Relaxed structures: amorphous Ag21Te70Se9

A learned potential made each cell by melting and quenching, and DFT then relaxed it at 0 K.

A cell of the glass, with its volume free (Ag20Se9Te68), relaxed in r2SCAN+rVV10:
97
Lattice="14.4047 0 0 0 14.4047 0 0 0 14.4047" pbc="T T T"
Te 0.94 2.031 0.045
Ag 12.53 2.705 0.053
Te 7.111 7.678 0.082
Te 9.816 14.058 0.322
Ag 9.347 11.275 0.552
Te 5.092 3.277 0.711
Te 12.669 13.216 0.843
Ag 5.011 11.303 0.858
Te 2.855 13.026 0.919
Te 9.34 3.736 0.983
Te 10.361 6.359 1.008
Se 11.387 9.469 0.974
Te 13.054 5.427 1.065
Ag 5.274 6.091 1.399
Se 7.193 9.946 1.45
Se 2.618 5.87 1.786
Te 1.603 8.274 2.005
Te 0.488 11.463 2.019
Te 12.618 1.484 2.696
Te 1.072 1.667 2.78
Ag 7.289 4.598 2.831
Te 9.496 0.847 2.972
Te 4.514 1.639 3.103
Te 12.408 10.141 3.203
Ag 4.593 13.276 3.179
Te 7.165 12.492 3.498
Te 13.517 7.367 3.858
Se 9.483 5.833 3.962
Te 8.291 8.485 3.955
Te 5.675 6.671 4.13
Te 4.107 9.39 4.101
Se 12.105 3.47 4.473
Te 3.382 4.919 4.53
Te 6.662 2.437 4.614
Te 2.52 12.107 4.598
Te 10.186 12.996 4.552
Te 14.38 4.594 4.71
Te 13.055 13.429 5.037
Te 6.468 10.497 5.383
Te 0.129 8.878 6.069
Se 8.897 5.203 6.249
Ag 2.946 8.304 6.379
Te 1.204 1.674 6.52
Te 4.898 3.707 6.611
Te 9.5 8.444 6.632
Ag 13.168 11.294 6.823
Te 6.9 14.147 6.812
Te 9.521 0.851 6.867
Te 3.956 12.618 6.947
Te 12.97 1.015 7.035
Ag 6.397 5.986 6.98
Te 11.38 6.046 7.164
Te 10.299 11.091 7.187
Ag 0.32 4.419 7.503
Te 5.769 8.462 7.901
Te 2.545 6 7.987
Se 13.542 7.678 8.115
Te 3.02 10.356 8.504
Te 7.634 2.196 8.576
Ag 2.714 3.138 8.631
Te 12.264 3.809 8.672
Ag 11.988 9.624 8.809
Te 7.364 12.232 8.911
Ag 1.5 0.083 8.976
Te 0.546 11.848 8.955
Ag 9.917 7.281 9.299
Te 4.138 0.838 9.543
Te 8.563 4.684 9.785
Te 7.847 9.165 9.893
Te 5.806 4.901 10.027
Te 2.01 7.74 10.2
Ag 4.773 7.519 10.392
Ag 7.832 0.291 10.526
Te 14.302 1.548 10.82
Te 5.146 12.04 10.763
Te 12.86 12.985 10.908
Te 1.589 3.776 11.224
Te 13.291 5.519 11.176
Te 12.03 9.974 11.515
Te 10.31 14.012 11.717
Te 11.006 7.246 11.784
Te 11.132 2.461 12.064
Te 6.07 9.277 12.139
Te 9.474 10.839 12.142
Te 4.027 1.501 12.213
Ag 3.146 6.61 12.531
Te 1.518 10.299 12.485
Te 2.504 13.069 12.551
Se 8.873 3.492 12.854
Te 5.522 5.219 12.909
Te 6.703 0.6 13.046
Se 6.465 12.404 13.02
Ag 14.116 14.286 13.128
Te 14.366 6.896 13.465
Ag 1.785 4.622 13.99
Ag 13.606 10.08 14.018
Te 3.364 9.036 14.159

A cell of the glass, with its volume free (Ag22Se9Te72), relaxed in r2SCAN+rVV10:
103
Lattice="14.7258 0 0 0 14.7258 0 0 0 14.7258" pbc="T T T"
Se 13.201 11.792 0.056
Ag 5.482 11.035 0.191
Te 2.652 10.927 0.392
Ag 10.932 8.84 0.498
Te 10.06 2.696 0.643
Te 0.041 5.866 0.801
Ag 2.901 0.524 0.931
Se 9.489 12.583 1.141
Te 3.716 5.433 1.301
Te 13.37 1.096 1.527
Te 7.08 7.579 1.476
Te 6.039 4.235 2.224
Te 7.527 10.763 2.179
Te 9.774 5.049 2.376
Ag 12.541 5.555 2.488
Te 0.779 14.061 2.496
Te 14.332 9.771 2.619
Te 5.016 1.724 2.879
Te 1.553 4.153 3.034
Te 11.92 8.324 3.027
Te 1.112 7.41 3.061
Te 2.72 11.784 3.115
Ag 11.424 0.275 3.324
Te 7.115 13.377 3.273
Se 9.04 1.447 3.545
Te 5.107 9.268 3.462
Te 11.337 12.181 3.488
Ag 2.315 1.475 3.556
Te 13.648 3.37 3.965
Te 8.737 7.366 4.207
Ag 9.892 9.895 4.171
Ag 0.677 11.077 4.937
Te 4.705 13.385 4.951
Ag 9.251 13.621 4.982
Te 9.743 3.306 5.146
Te 5.698 6.933 5.1
Ag 14.57 13.836 5.146
Ag 5.956 1.506 5.468
Te 2.551 8.3 5.625
Ag 5.845 10.912 5.812
Te 12.655 1.048 5.88
Te 13.333 5.82 5.949
Te 12.738 11.902 5.959
Te 7.189 3.997 6.055
Te 1.674 1.39 6.299
Ag 3.21 5.75 6.499
Te 8.554 10.776 6.48
Te 9.868 6.588 6.704
Te 2.173 13.397 6.781
Te 12.481 8.447 6.888
Te 3.885 2.956 7.025
Te 0.444 9.427 7.165
Te 10.846 13.946 7.223
Te 7.058 14.445 7.251
Ag 6.021 8.419 7.407
Te 0.708 5.063 7.746
Te 3.932 10.228 7.841
Te 8.581 8.634 8.334
Te 12.262 2.844 8.444
Te 9.085 1.29 8.486
Ag 7.458 3.828 8.801
Te 4.947 5.948 8.903
Te 4.949 14.544 9.16
Te 11.261 5.437 9.255
Te 0.557 7.126 9.629
Ag 12.557 7.907 9.667
Ag 3.398 8.084 9.731
Se 0.503 11.626 9.718
Te 11.289 11.568 9.67
Te 3.18 3.885 9.751
Te 8.379 11.764 9.832
Te 5.146 11.862 9.87
Te 13.662 13.604 10.176
Te 0.971 1.044 10.322
Se 11.896 1.671 10.691
Te 8.869 5.177 10.813
Te 5.934 2.437 10.956
Se 11.501 9.61 11.29
Ag 2.689 12.057 11.442
Ag 0.01 5.113 11.732
Te 0.058 9.767 11.748
Te 8.132 0.77 11.85
Te 7.497 8.478 12.124
Te 2.97 14.696 12.076
Se 2.529 5.376 12.17
Te 12.272 6.292 12.194
Te 2.814 9.363 12.188
Te 13.962 2.409 12.306
Ag 9.807 2.973 12.299
Te 6.293 4.79 12.443
Te 7.725 11.271 12.548
Te 3.38 3.481 13.717
Se 11.89 3.895 13.795
Te 13.473 14.171 13.842
Te 5.421 8.231 13.884
Te 10.773 11.294 13.995
Ag 1.468 13.216 13.973
Te 13.505 8.035 14.059
Te 4.927 13.766 14.401
Te 7.184 0.714 14.488
Se 1.262 2.472 14.574
Ag 7.479 3.577 14.564
Te 9.275 6.69 14.665

A cell of the glass, with its volume free (Ag20Se9Te68), relaxed in r2SCAN+rVV10:
97
Lattice="14.3008 0 0 0 14.3008 0 0 0 14.3008" pbc="T T T"
Te 10.637 5.45 0.185
Te 0.95 0.194 0.32
Te 10.314 8.435 0.258
Ag 1.42 11.781 0.267
Te 5.273 1.301 0.441
Ag 9.078 13.08 0.531
Te 4.378 3.995 0.666
Te 7.854 4.99 0.685
Se 9.397 1.346 0.782
Te 5.553 8.295 0.873
Se 4.036 12.208 1.162
Se 0.8 4.681 1.443
Se 3.632 6.747 1.584
Te 7.807 10.898 1.603
Ag 11.584 12.619 1.644
Ag 13.808 7.043 1.754
Te 13.751 10.78 2.066
Te 2.958 0.887 2.303
Te 1.882 8.607 2.268
Te 13.116 0.593 2.621
Te 7.279 7.227 2.907
Te 10.658 2.901 2.989
Te 6.733 3.003 3.136
Te 11.531 6.738 3.263
Te 5.214 11.12 3.273
Te 1.067 3.2 3.428
Te 9.313 10.01 3.766
Se 10.325 12.378 3.947
Te 0.404 12.805 3.894
Ag 13.109 8.899 4.039
Te 12.428 4.507 4.74
Te 4.707 2.073 4.828
Te 3.233 4.521 4.766
Te 1.157 7.415 4.801
Te 8.073 4.854 4.93
Te 2.703 11.103 5.004
Te 9.755 1.432 5.146
Ag 5.681 8.098 5.101
Te 6.245 13.362 5.11
Ag 12.428 12.081 5.461
Te 12.55 0.891 5.675
Te 1.406 0.708 6.228
Se 6.032 5.584 6.246
Te 7.178 10.435 6.159
Te 3.216 8.675 6.402
Se 9.881 6.971 6.455
Te 11.851 9.486 6.491
Ag 3.719 13.28 6.635
Ag 10.551 3.834 6.871
Te 0.698 3.698 7.299
Te 14.176 10.805 7.277
Te 7.348 0.316 7.471
Te 9.699 12.911 7.508
Te 13.962 6.492 7.661
Te 8.209 8.243 7.928
Te 4.92 11.002 8.073
Ag 11.641 0.493 8.315
Te 4.507 1.745 8.395
Ag 1.389 13.416 8.441
Ag 5.86 4.296 8.582
Ag 11.315 6.118 8.599
Te 8.528 3.191 8.704
Te 12.679 3.025 8.798
Te 3.699 6.139 8.823
Ag 10.278 9.932 8.846
Ag 2.543 3.611 9.488
Te 13.099 12.527 9.52
Te 0.255 8.508 9.612
Ag 6.444 12.803 9.625
Se 2.552 11.447 9.737
Te 9.114 12.103 10.117
Te 9.206 5.406 10.356
Te 6.329 9.781 10.397
Te 11.899 8.366 10.495
Te 10.158 1.432 10.602
Te 0.875 1.624 10.692
Te 5.588 0.89 10.799
Te 4.226 7.898 10.948
Ag 3.992 12.79 11.35
Te 6.236 4.725 11.436
Te 13.31 5.41 11.643
Te 0.562 11.102 11.637
Te 12.439 14.07 11.96
Ag 10.657 3.825 12.062
Te 8.909 8.476 12.137
Te 3.491 4.525 12.327
Te 2.984 0.785 12.464
Ag 6.614 7.081 12.922
Te 0.297 3.285 12.995
Te 7.61 2.729 13.127
Se 7.131 13.257 13.094
Ag 12.647 9.44 13.184
Te 2.408 9.497 13.314
Te 5.425 11.395 13.301
Te 11.202 11.912 13.28
Te 0.268 7.374 13.37
Te 11.661 2.236 14.089

A cell of the glass, with its volume free (Ag22Se9Te72), relaxed in r2SCAN+rVV10:
103
Lattice="14.6734 0 0 0 14.6734 0 0 0 14.6734" pbc="T T T"
Te 10.592 5.328 0.274
Ag 4.542 6.967 0.537
Ag 7.073 1.213 0.705
Te 0.541 2.124 0.747
Te 11.149 2.524 0.819
Te 8.665 12.109 0.811
Te 4.415 0.762 1.293
Te 13.63 10.878 1.326
Te 4.166 12.545 1.266
Te 2.038 6.486 1.716
Se 10.359 13.842 1.799
Te 12.745 6.285 1.883
Te 3.278 3.973 2.056
Se 0.991 9.444 2.152
Te 5.739 8.665 2.288
Se 8.223 7.852 2.386
Te 9.037 1.347 2.72
Ag 6.511 12.064 2.653
Te 11.595 9.938 2.924
Te 1.742 14.144 3.085
Te 12.865 3.716 3.229
Te 7.311 4.056 3.303
Te 13.711 13.356 3.489
Ag 5.33 2.152 3.58
Ag 10.714 12.332 4.032
Te 6.821 14.465 4.212
Se 13.876 6.975 4.521
Te 1.546 3.528 4.558
Ag 2.37 6.315 4.601
Te 0.603 9.148 4.698
Te 4.703 7.863 4.799
Te 3.799 10.92 4.822
Te 8.258 11.153 4.779
Te 10.682 4.691 4.882
Ag 11.288 7.621 4.851
Te 8.605 8.368 4.917
Te 13.145 1.041 5.093
Ag 13.107 11.032 5.17
Se 2.979 13.562 5.235
Te 3.662 2.22 5.818
Te 10.8 14.364 5.854
Te 7.514 4.705 6.021
Ag 0.21 5.234 6.502
Te 6.249 13.839 6.915
Te 12.133 5.041 7.308
Te 0.614 14.133 7.429
Te 8.518 2.347 7.535
Te 4.807 4.106 7.649
Te 2.562 6.639 7.554
Te 11.721 10.945 7.606
Te 3.595 11.035 7.61
Te 8.868 12.705 7.588
Se 0.475 8.267 7.689
Te 0.785 11.241 7.732
Se 12.229 2.546 7.754
Te 11.109 8.212 7.759
Te 6.99 9.383 7.993
Ag 4.394 8.491 8.401
Ag 5.992 1.524 8.462
Te 0.481 2.88 8.508
Te 8.116 6.962 8.876
Se 13.223 14.156 9.022
Te 9.555 0.036 9.521
Te 9.309 4.109 9.626
Ag 1.016 5.468 9.744
Te 3.038 2.52 9.763
Ag 13 11.574 10.058
Ag 0.747 8.475 10.332
Te 2.435 14.225 10.278
Ag 6.94 14.204 10.29
Ag 11.583 2.647 10.412
Te 5.955 5.669 10.362
Te 5.123 12.171 10.451
Te 12.894 5.422 10.606
Te 12.502 8.24 10.597
Te 7.243 10.258 10.832
Te 13.91 1.237 10.857
Te 1.057 11.264 10.889
Te 4.571 8.047 11.173
Te 5.788 1.765 11.325
Ag 8.93 12.53 11.402
Ag 7.832 3.563 11.83
Te 9.489 7.678 11.886
Ag 2.392 3.928 12.031
Te 2.139 6.807 12.015
Ag 10.573 4.836 12.209
Te 11.451 11.942 12.327
Te 10.206 1.789 12.806
Te 3.295 0.358 12.883
Te 12.352 14.396 13.109
Ag 4.947 12.663 13.216
Te 14.579 3.735 13.27
Te 13.383 8.553 13.359
Te 7.458 13.796 13.548
Se 1.248 11.269 13.556
Te 7.355 7.273 13.925
Te 6.857 10.045 13.865
Te 3.735 10.276 13.854
Te 4.505 4.471 14.032
Te 10.758 8.358 14.346
Te 0.929 14.163 14.325
Ag 14.647 6.263 14.449
Te 7.213 3.879 14.494

A cell of the glass, with its volume free (Ag20Se9Te68), relaxed in r2SCAN+rVV10:
97
Lattice="14.4077 0 0 0 14.4077 0 0 0 14.4077" pbc="T T T"
Se 10.834 8.238 0.107
Te 2.072 12.915 0.26
Te 12.466 4.293 0.569
Te 12.806 0.839 0.692
Te 6.914 8.091 0.722
Te 9.294 2.384 0.893
Te 6.64 2.401 1.447
Te 1.992 4.466 1.464
Ag 10.305 10.339 1.51
Te 9.945 5.084 1.595
Ag 4.935 9.932 1.569
Te 6.164 12.576 1.629
Te 2.192 10.415 1.83
Te 3.785 14.324 1.945
Te 13.212 12.759 1.966
Se 13.304 8.175 2.258
Ag 13.989 5.512 2.543
Te 3.593 6.462 2.518
Te 10.526 12.717 2.74
Ag 13.39 2.646 3.031
Ag 1.318 7.836 3.132
Te 6.959 5.946 3.159
Te 8.058 9.725 3.315
Te 1.804 2.208 3.385
Ag 0.088 0.034 3.8
Te 9.319 7.192 4.026
Se 11.094 1.876 4.073
Te 12.602 9.662 4.182
Te 2.306 12.555 4.2
Ag 10.394 4.446 4.251
Te 6.826 13.387 4.293
Te 5.856 1.639 4.39
Te 5.098 9.263 4.474
Te 13.196 5.045 5.195
Ag 4.762 11.967 5.496
Ag 10.818 12.4 5.461
Ag 0.064 2.603 5.671
Te 6.438 5.113 5.846
Te 0.948 7.038 5.942
Te 8.559 10.708 5.976
Se 3.033 5.484 6.073
Se 12.115 7.907 6.126
Te 0.689 11.158 6.12
Te 13.284 13.479 6.19
Te 3.036 9.195 6.388
Te 3.863 1.342 6.486
Te 11.579 1.786 6.594
Te 8.932 4.084 6.561
Ag 7.708 1.523 6.668
Te 6.871 8.485 6.947
Te 9.607 14.08 7.434
Te 11.515 9.81 7.857
Te 1.079 2.012 8.138
Se 4.736 12.046 8.141
Se 5.598 1.173 8.356
Te 2.332 12.785 8.559
Te 3.103 5.174 8.665
Te 12.377 5.554 8.686
Ag 4.722 9.412 8.662
Te 8.675 7.211 8.774
Ag 0.11 7.33 8.849
Se 13.794 9.851 9.044
Te 6.208 5.833 9.077
Te 13.341 12.971 9.216
Ag 7.118 3.233 9.311
Ag 0.411 4.499 9.278
Te 8.023 12.214 9.336
Te 13.248 1.348 9.651
Te 2.754 7.725 9.842
Te 9.336 1.643 9.949
Ag 10.504 8.847 10.391
Te 3.664 2.041 10.757
Te 2.118 11.073 10.783
Te 6.374 9.492 11.006
Te 10.197 11.544 10.999
Te 11.806 6.554 11.258
Ag 7.618 14.324 11.271
Ag 5.11 7.039 11.51
Te 4.981 13.561 11.792
Te 9.311 5.389 11.875
Te 5.998 2.977 11.992
Te 10.635 2.97 12.044
Te 1.521 5.246 11.994
Te 14.351 12.363 12.042
Te 8.778 8.519 12.832
Te 11.565 14.264 12.75
Te 5.213 11.035 12.986
Te 0.216 3.036 13.05
Te 14.245 7.856 13.095
Te 2.531 1.474 13.298
Te 12.52 10.123 13.336
Se 8.937 11.302 13.286
Te 2.297 9.064 13.543
Te 5.99 5.517 13.578
Ag 5.965 0.731 13.807
Te 8.946 14.01 13.785
Ag 3.322 6.373 13.933

A cell of the glass, with its volume free (Ag22Se9Te72), relaxed in r2SCAN+rVV10:
103
Lattice="14.709 0 0 0 14.709 0 0 0 14.709" pbc="T T T"
Te 2.915 11.623 0.143
Te 10.617 3.543 0.354
Ag 2.473 4.074 0.366
Se 0.002 4.867 0.384
Se 13.7 10.367 0.415
Te 14.559 7.561 0.464
Ag 4.757 5.814 0.738
Te 10.4 8.043 0.769
Te 7.47 5.371 0.955
Te 10.832 14.025 1.003
Te 4.052 13.906 1.346
Te 5.034 2.45 1.625
Te 6.202 10.051 1.577
Ag 11.341 10.606 1.571
Te 1.335 0.424 1.775
Se 0.266 11.58 2.032
Te 9.243 1.553 2.134
Ag 12.771 4.144 2.084
Ag 7.47 7.77 2.314
Se 7.338 12.216 2.368
Ag 12.841 13.078 2.606
Te 13.364 1.497 2.743
Te 12.178 6.836 2.814
Te 3.427 6.32 3.062
Te 3.458 9.611 3.094
Te 2.767 3.526 3.186
Te 7.048 3.69 3.231
Te 9.705 11.226 3.686
Te 0.545 9.723 4.049
Te 10.088 5.402 4.106
Te 4.427 13.367 4.11
Ag 5.873 6.254 4.35
Te 7.726 14.544 4.397
Te 14.172 4.994 4.537
Te 1.783 14.14 4.602
Te 8.364 7.425 4.904
Ag 10.239 13.657 5.036
Te 12.007 10.15 5.188
Te 13.756 1.295 5.544
Te 12.884 12.963 5.456
Te 4.615 8.909 5.554
Ag 0.852 11.763 5.941
Te 10.954 1.471 6.109
Te 4.145 2.659 6.091
Ag 11.986 5.324 6.184
Te 1.626 5.584 6.285
Te 7.895 1.865 6.483
Te 7.289 11.135 6.598
Te 0.817 8.23 6.876
Te 3.479 11.141 6.908
Te 5.45 4.954 7.016
Ag 5.434 13.095 7.251
Te 12.986 7.489 7.677
Te 10.999 9.985 7.89
Te 9.418 12.31 7.93
Te 1.769 14.159 7.884
Te 5.627 0.978 7.984
Se 9.958 5.509 7.952
Te 0.318 3.458 8.345
Te 6.626 8.95 8.267
Ag 7.69 3.984 8.542
Ag 9.186 7.946 8.752
Te 0.252 11.989 8.798
Te 12.452 13.414 8.77
Ag 11.379 1.481 8.862
Te 3.521 6.2 8.854
Te 2.898 3.36 9.635
Ag 13.825 5.633 9.618
Te 11.303 4.347 9.802
Se 2.979 0.548 9.943
Te 2.781 10.284 9.933
Te 8.954 2.089 10.32
Te 13.77 1.815 10.37
Te 7.154 6.178 10.379
Ag 4.912 8.33 10.404
Se 7.334 0.025 10.531
Te 14.23 8.767 10.724
Se 1.118 6.786 10.943
Te 4.427 12.362 10.852
Se 10.443 8.906 11.042
Te 5.68 3.803 11.418
Te 12.589 12.509 11.556
Ag 1.113 0.461 11.82
Te 10.027 13.607 11.829
Te 8.352 9.868 12.094
Ag 1.806 3.385 12.17
Te 5.348 0.698 12.307
Te 1.126 10.483 12.359
Ag 11.515 5.368 12.49
Te 13.821 3.759 12.736
Te 8.711 5.679 12.657
Te 3.784 5.448 12.905
Ag 8.506 2.907 13.043
Te 4.793 8.204 13.174
Te 12.285 8.007 13.265
Te 5.271 11.295 13.333
Ag 1.992 7.982 13.423
Te 14.245 13.748 13.551
Te 2.834 1.442 13.929
Te 9.352 11.889 13.874
Ag 7.695 8.03 14.123
Te 12.428 1.326 14.183
Te 7.248 0.974 14.51
